Relaxed point defects in Hf3Zr2N4 (C2/m)

Each is one defect in a periodic cell, named by the atoms that it adds and removes. Nearby atoms may have rearranged, and its site needn't be the most stable one. Unless it was free, the lattice is the bulk crystal's, which may come from another functional.

One interstitial S atom (Hf24N32SZr16), relaxed in r2SCAN with the lattice free:
73
Lattice="3.9117 6.4327 -6.9666 -7.8233 0 13.9333 10.6915 0 -0.0431" pbc="T T T"
Hf 3.901 6.421 -6.902
N 7.811 6.421 -6.271
Hf 11.688 6.421 -5.583
N 10.269 4.807 -4.956
N 4.917 6.421 -4.931
Zr 3.498 4.809 -4.165
Zr 8.845 6.421 -4.208
Zr 5.767 3.208 -2.76
Zr 11.088 4.809 -2.794
Zr 5.741 6.421 -2.752
N 9.652 3.228 -1.993
N 4.318 4.807 -2.003
N 9.669 6.421 -2.029
Hf 8.242 1.592 -1.39
Hf 2.917 3.219 -1.352
Hf 8.244 4.804 -1.444
Hf 2.898 6.421 -1.376
N 6.775 6.421 -0.688
N 1.467 1.582 -0.606
N 6.806 3.206 -0.624
N 1.458 4.805 -0.615
Hf 10.685 6.421 -0.057
Hf 5.357 1.603 0.023
Hf -0.008 3.205 0.025
Hf 5.317 4.806 -0.016
N 9.217 1.604 0.622
N 3.868 3.203 0.632
N 9.207 4.827 0.613
N 3.865 6.421 0.619
Hf 7.687 6.421 1.229
Hf 7.758 3.19 1.359
Hf 2.433 4.817 1.397
Hf 2.431 1.605 1.451
N 6.357 1.602 2.01
N 1.023 3.181 2.001
N 6.349 4.82 1.986
N 1.01 6.421 1.997
Zr -0.413 1.6 2.801
Zr 4.908 3.201 2.767
Zr -0.306 4.773 2.775
Zr 4.883 6.421 2.775
S -1.964 6.421 3.508
Zr 7.176 1.6 4.172
Zr 1.855 3.201 4.207
Zr 7.069 4.773 4.198
Zr 1.881 6.421 4.199
N 0.406 1.602 4.964
N 5.74 3.181 4.973
N 0.414 4.82 4.988
N 5.753 6.421 4.976
Hf 4.332 1.605 5.523
Hf -0.995 3.19 5.615
Hf 4.33 4.817 5.577
Hf -0.924 6.421 5.745
N 2.895 3.203 6.342
N -2.454 1.604 6.352
N -2.444 4.827 6.361
N 2.898 6.421 6.355
Hf 1.406 1.603 6.951
Hf -3.92 3.205 6.992
Hf 1.446 4.806 6.99
N 5.296 1.582 7.58
N -0.043 3.206 7.598
N 5.305 4.805 7.589
Hf 3.846 3.219 8.326
Hf -1.479 1.592 8.363
Hf -1.481 4.804 8.417
N 2.438 1.589 8.953
N -2.889 3.228 8.967
Zr -4.218 1.636 9.742
Zr 0.996 3.208 9.734
Zr 3.157 1.636 11.165
N -3.498 1.589 11.954
